Relaxed crystal structures

Lu2ZrO5 (P-1), no spin, relaxed in r2SCAN:
{"group": "P-1", "cell": {"a": 6.349, "b": 9.039, "c": 8.943, "alpha": 70.5, "beta": 90.71, "gamma": 61.36}, "sites": [["Zr", "2i", 0.1661, 0.8717, 0.2098], ["Zr", "2i", 0.1788, 0.6014, 0.9521], ["Lu", "2i", 0.5336, 0.3345, 0.3892], ["Lu", "2i", 0.8029, 0.6162, 0.3031], ["Lu", "2i", 0.1859, 0.1298, 0.4858], ["Lu", "2i", 0.5325, 0.1209, 0.1105], ["O", "2i", 0.8697, 0.8432, 0.2699], ["O", "2i", 0.8658, 0.3476, 0.2859], ["O", "2i", 0.4703, 0.3968, 0.1237], ["O", "2i", 0.4376, 0.9127, 0.1291], ["O", "2i", 0.4488, 0.6166, 0.3386], ["O", "2i", 0.4814, 0.1141, 0.3505], ["O", "2i", 0.1863, 0.3909, 0.4493], ["O", "2i", 0.1671, 0.9175, 0.417], ["O", "2i", 0.1301, 0.8435, 0.9643], ["O", "2i", 0.143, 0.3579, 0.9591]]}

Lu2ZrO5 (P21/c), relaxed in r2SCAN:
{"group": "P2_1/n", "cell": {"a": 9.057, "b": 10.927, "c": 8.89, "beta": 109.57}, "sites": [["Zr", "4e", 0.0548, 0.0825, 0.182], ["Zr", "4e", 0.7902, 0.0969, 0.4528], ["Lu", "4e", 0.6609, 0.2671, 0.0371], ["Lu", "4e", 0.4483, 0.2691, 0.3248], ["Lu", "4e", 0.4589, 0.9007, 0.329], ["Lu", "4e", 0.6693, 0.9084, 0.0749], ["O", "4e", 0.9099, 0.2246, 0.0716], ["O", "4e", 0.4215, 0.2471, 0.0757], ["O", "4e", 0.713, 0.9351, 0.3299], ["O", "4e", 0.2057, 0.9394, 0.306], ["O", "4e", -0.0057, 0.086, 0.3841], ["O", "4e", 0.5396, 0.0936, 0.4221], ["O", "4e", 0.7041, 0.2339, 0.2961], ["O", "4e", 0.2016, 0.2194, 0.2815], ["O", "4e", 0.9027, 0.9307, 0.0503], ["O", "4e", 0.4169, 0.9189, 0.067]]}

Lu2ZrO5 (P1), relaxed in r2SCAN:
{"group": "P1", "cell": {"a": 6.269, "b": 6.434, "c": 8.177, "alpha": 81.91, "beta": 74.6, "gamma": 81.1}, "sites": [["Lu", "1a", 0, 0, 0], ["Lu", "1a", 0.06, 0.2776, 0.5815], ["Lu", "1a", 0.2211, 0.4755, 0.1481], ["Lu", "1a", 0.4318, 0.9407, 0.2108], ["Lu", "1a", 0.5276, 0.1854, 0.8017], ["Lu", "1a", 0.8409, 0.8061, 0.4303], ["Zr", "1a", 0.2796, 0.6902, 0.6867], ["Zr", "1a", 0.6215, 0.3216, 0.3757], ["Zr", "1a", 0.7575, 0.5886, 0.9144], ["O", "1a", 0.0476, 0.6523, 0.9549], ["O", "1a", 0.1379, 0.8036, 0.2247], ["O", "1a", 0.229, 0.997, 0.7355], ["O", "1a", 0.2574, 0.1811, 0.031], ["O", "1a", 0.3148, 0.2229, 0.3457], ["O", "1a", 0.3806, 0.3777, 0.6015], ["O", "1a", 0.4763, 0.5462, 0.8427], ["O", "1a", 0.4947, 0.7647, 0.458], ["O", "1a", 0.568, 0.5294, 0.1613], ["O", "1a", 0.6563, 0.9042, 0.9508], ["O", "1a", 0.7442, 0.0678, 0.236], ["O", "1a", 0.7773, 0.1043, 0.5582], ["O", "1a", 0.8436, 0.2765, 0.8544], ["O", "1a", 0.9031, 0.465, 0.3626], ["O", "1a", 0.9759, 0.6365, 0.6448]]}
